Relaxed structures: Fm-3m RbCl(100) on Pmn21 Cu2CdGeS4(110)

6 cells of RbCl(100) on 2 of Cu2CdGeS4(110), with [001] along [001]; the film is strained by +2.3% and −4.2% in the plane and +0.5% along its normal. The learned potential PET-MAD placed the film on the substrate, for up to three pairs of terminations. DFT then relaxed up to 6 Å on each side of the interface, with the rest of the substrate held and the rest of the film rigid, and the same atoms of each slab alone.

The interface (20 Cd, 36 Cl, 40 Cu, 20 Ge, 36 Rb and 80 S atoms), relaxed in r2SCAN+rVV10:
232
Lattice="6.2783 0 0 0 20.1118 0 0 0 56" pbc="T T F"
S 3.681 6.527 6.668
S 3.681 16.583 6.668
S 0.933 9.046 7.169
S 0.933 19.102 7.169
Cd 6.039 6.879 7.311
Cd 6.039 16.935 7.311
Cu 3.032 8.419 7.654
Cu 3.032 18.475 7.654
S 3.924 3.092 7.828
S 3.924 13.148 7.828
Ge 3.186 5.097 8.327
Ge 3.186 15.153 8.327
S 0.922 4.998 8.446
S 0.922 15.054 8.446
Cu 5.995 3.115 8.519
Cu 5.995 13.171 8.519
S 4.125 9.801 8.983
S 4.125 19.857 8.983
Ge 0.086 9.658 9.134
Ge 0.086 19.714 9.134
S 0.978 1.604 9.505
S 0.978 11.66 9.505
Cu 3.282 1.81 9.571
Cu 3.282 11.866 9.571
S 4.011 5.828 10.313
Cu 0.019 6.036 10.287
S 4.011 15.884 10.313
Cu 0.019 16.092 10.287
S 0.642 8.197 10.758
Cd 3.191 8.198 10.754
S 0.642 18.253 10.758
Cd 3.191 18.254 10.754
Cd 0.041 2.449 11.712
S 3.792 2.433 11.696
Cd 0.041 12.505 11.712
S 3.792 12.489 11.696
Cu 3.161 4.595 12.066
S 0.893 4.804 12.062
Cu 3.161 14.651 12.066
S 0.893 14.86 12.062
Cu 0.022 8.986 12.816
Cu 0.022 19.042 12.816
S 4.032 9.016 13.023
S 4.032 19.072 13.023
Ge 3.202 1.016 13.333
Ge 3.202 11.072 13.333
S 0.962 0.902 13.467
S 0.962 10.958 13.467
S 4.102 5.558 13.907
S 4.102 15.613 13.907
Ge 0.063 5.443 14.041
Ge 0.063 15.499 14.041
S 0.893 7.5 14.351
S 0.893 17.555 14.351
Cu 3.161 7.53 14.558
Cu 3.161 17.586 14.558
S 4.032 1.656 15.312
Cu 0.022 1.865 15.308
S 4.032 11.712 15.312
Cu 0.022 11.92 15.308
S 0.645 4.041 15.693
Cd 3.186 4.028 15.708
S 0.645 14.097 15.693
Cd 3.186 14.084 15.708
Cd 0.047 8.275 16.628
S 3.785 8.262 16.643
Cd 0.047 18.331 16.628
S 3.785 18.318 16.643
Cu 3.161 0.382 17.027
S 0.893 0.591 17.024
Cu 3.161 10.438 17.027
S 0.893 10.647 17.024
Cu 0.022 4.773 17.778
Cu 0.022 14.829 17.778
S 4.032 4.803 17.985
S 4.032 14.859 17.985
Ge 3.202 6.859 18.295
Ge 3.202 16.915 18.295
S 0.962 6.745 18.429
S 0.962 16.801 18.429
S 4.102 1.344 18.868
S 4.102 11.4 18.868
Ge 0.063 1.23 19.003
Ge 0.063 11.286 19.003
S 0.893 3.286 19.313
S 0.893 13.342 19.313
Cu 3.161 3.317 19.519
Cu 3.161 13.373 19.519
S 4.032 7.498 20.273
Cu 0.022 7.707 20.27
S 4.032 17.554 20.273
Cu 0.022 17.763 20.27
S 0.645 9.883 20.654
Cd 3.186 9.87 20.669
S 0.645 19.939 20.654
Cd 3.186 19.926 20.669
S 3.785 4.049 21.604
Cd 0.047 4.061 21.589
Cd 0.047 14.117 21.589
S 3.785 14.105 21.604
Cu 3.161 6.225 21.989
S 0.893 6.434 21.985
Cu 3.161 16.281 21.989
S 0.893 16.489 21.985
Cu 0.022 0.559 22.739
Cu 0.022 10.615 22.739
S 4.032 0.59 22.946
S 4.032 10.646 22.946
Ge 3.202 2.646 23.256
Ge 3.202 12.702 23.256
S 0.962 2.532 23.391
S 0.962 12.588 23.391
S 4.102 7.187 23.83
S 4.102 17.243 23.83
Ge 0.063 7.073 23.964
Ge 0.063 17.129 23.964
S 0.893 9.129 24.274
S 0.893 19.185 24.274
Cu 3.161 9.159 24.481
Cu 3.161 19.215 24.481
S 4.032 3.285 25.235
Cu 0.022 3.494 25.231
S 4.032 13.341 25.235
Cu 0.022 13.55 25.231
S 0.668 5.653 25.596
Cd 3.199 5.653 25.615
S 0.65 15.714 25.611
Cd 3.187 15.711 25.613
S 3.797 9.932 26.531
Cd 0.023 19.977 26.539
S 3.757 19.985 26.547
Cd 0.064 9.893 26.552
S 0.897 2.229 26.932
S 0.873 12.275 26.919
Cu 3.174 2.069 27.009
Cu 3.143 12.111 26.967
Cu 0.124 6.253 27.725
Cu 0.065 16.341 27.73
S 4.123 6.458 27.861
S 4.053 16.54 27.883
Ge 3.261 8.513 28.172
Ge 3.168 18.603 28.213
S 1.03 8.277 28.311
S 0.93 18.374 28.319
Cu 2.985 4.804 28.799
Cu 2.903 14.863 28.759
Ge 0.129 2.9 28.928
S 4.133 2.909 28.907
Ge 0.046 12.963 28.89
S 4.061 12.97 28.853
S 0.869 4.916 29.407
S 0.799 14.966 29.405
Cu 6.219 9.639 29.614
Cu 6.077 19.712 29.651
S 4.114 9.126 30.128
S 3.959 19.259 30.162
S 0.675 1.451 30.53
S 0.656 11.547 30.496
Cd 3.185 11.427 30.731
Cd 3.249 1.607 30.915
Rb 4.649 16.28 31.638
Rb 2.329 6.827 32.14
Cl 4.288 13.034 32.587
Cl 2.628 3.56 32.661
Rb 5.745 3.652 32.908
Cl 1.544 16.588 32.858
Cl 5.47 6.771 32.987
Cl 4.414 0.581 33.092
Cl 2.272 10.118 33.084
Rb 1.202 13.504 33.073
Rb 1.309 19.652 33.104
Rb 5.419 9.875 33.165
Rb 2.159 3.288 36.09
Cl 2.053 6.59 36.145
Cl 4.958 16.655 36.127
Cl 5.296 3.252 36.173
Rb 5.187 6.604 36.183
Cl 1.705 13.279 36.213
Rb 4.835 13.351 36.199
Rb 1.819 16.648 36.152
Cl 1.775 20.013 36.22
Rb 4.912 20.018 36.243
Rb 2.005 9.879 36.269
Cl 5.141 10.047 36.285
Cl 1.918 3.257 39.471
Rb 5.057 3.257 39.471
Rb 1.918 6.609 39.471
Cl 5.057 6.609 39.471
Cl 1.918 9.961 39.471
Rb 5.057 9.961 39.471
Rb 1.918 13.313 39.471
Cl 5.057 13.313 39.471
Cl 1.918 16.665 39.471
Rb 5.057 16.665 39.471
Rb 1.918 20.016 39.471
Cl 5.057 20.016 39.471
Rb 1.918 3.257 42.764
Cl 5.057 3.257 42.764
Cl 1.918 6.609 42.764
Rb 5.057 6.609 42.764
Rb 1.918 9.961 42.764
Cl 5.057 9.961 42.764
Cl 1.918 13.313 42.764
Rb 5.057 13.313 42.764
Rb 1.918 16.665 42.764
Cl 5.057 16.665 42.764
Cl 1.918 20.016 42.764
Rb 5.057 20.016 42.764
Cl 1.926 3.261 46.068
Rb 5.065 3.266 46.056
Rb 1.926 6.617 46.056
Cl 5.065 6.613 46.068
Cl 1.926 9.965 46.068
Rb 5.065 9.97 46.056
Rb 1.926 13.322 46.056
Cl 5.065 13.317 46.068
Cl 1.926 16.669 46.068
Rb 5.065 16.673 46.056
Rb 1.926 20.025 46.056
Cl 5.065 20.021 46.068
Rb 1.919 3.262 49.324
Cl 5.058 3.262 49.327
Cl 1.919 6.613 49.327
Rb 5.058 6.614 49.324
Rb 1.919 9.966 49.324
Cl 5.058 9.965 49.327
Cl 1.919 13.317 49.327
Rb 5.058 13.318 49.324
Rb 1.919 16.669 49.324
Cl 5.058 16.669 49.327
Cl 1.919 20.021 49.327
Rb 5.058 20.021 49.324

The strained slab of Fm-3m RbCl(100) alone (36 Cl and 36 Rb atoms), relaxed in r2SCAN+rVV10:
72
Lattice="6.2783 0 0 0 20.1118 0 0 0 30.24" pbc="T T F"
Cl 1.925 3.257 6.909
Rb 5.065 3.262 6.922
Rb 1.923 6.609 6.918
Cl 5.061 6.615 6.914
Cl 1.925 9.971 6.908
Rb 5.066 9.964 6.926
Rb 1.926 13.324 6.914
Cl 5.064 13.319 6.917
Cl 1.932 16.674 6.91
Rb 5.073 16.668 6.932
Rb 1.929 20.016 6.917
Cl 5.067 20.023 6.916
Rb 1.924 3.252 10.179
Cl 5.064 3.261 10.174
Cl 1.925 6.609 10.174
Rb 5.064 6.606 10.188
Rb 1.922 9.958 10.17
Cl 5.06 9.955 10.176
Cl 1.922 13.313 10.17
Rb 5.062 13.307 10.181
Rb 1.921 16.661 10.184
Cl 5.062 16.661 10.178
Cl 1.923 20.015 10.175
Rb 5.063 20.018 10.182
Cl 1.917 3.253 13.475
Rb 5.056 3.253 13.475
Rb 1.917 6.605 13.475
Cl 5.056 6.605 13.475
Cl 1.917 9.957 13.475
Rb 5.056 9.957 13.475
Rb 1.917 13.309 13.475
Cl 5.056 13.309 13.475
Cl 1.917 16.66 13.475
Rb 5.056 16.66 13.475
Rb 1.917 20.012 13.475
Cl 5.056 20.012 13.475
Rb 1.917 3.253 16.768
Cl 5.056 3.253 16.768
Cl 1.917 6.605 16.768
Rb 5.056 6.605 16.768
Rb 1.917 9.957 16.768
Cl 5.056 9.957 16.768
Cl 1.917 13.309 16.768
Rb 5.056 13.309 16.768
Rb 1.917 16.66 16.768
Cl 5.056 16.66 16.768
Cl 1.917 20.012 16.768
Rb 5.056 20.012 16.768
Cl 1.925 3.257 20.072
Rb 5.064 3.262 20.06
Rb 1.925 6.614 20.06
Cl 5.064 6.609 20.072
Cl 1.925 9.961 20.072
Rb 5.064 9.966 20.06
Rb 1.925 13.318 20.06
Cl 5.064 13.313 20.072
Cl 1.925 16.665 20.072
Rb 5.064 16.669 20.06
Rb 1.925 20.021 20.06
Cl 5.064 20.017 20.072
Rb 1.918 3.258 23.328
Cl 5.057 3.258 23.332
Cl 1.918 6.609 23.332
Rb 5.057 6.61 23.328
Rb 1.918 9.962 23.328
Cl 5.057 9.961 23.332
Cl 1.918 13.313 23.332
Rb 5.057 13.314 23.328
Rb 1.918 16.665 23.328
Cl 5.057 16.665 23.332
Cl 1.918 20.017 23.332
Rb 5.057 20.017 23.328
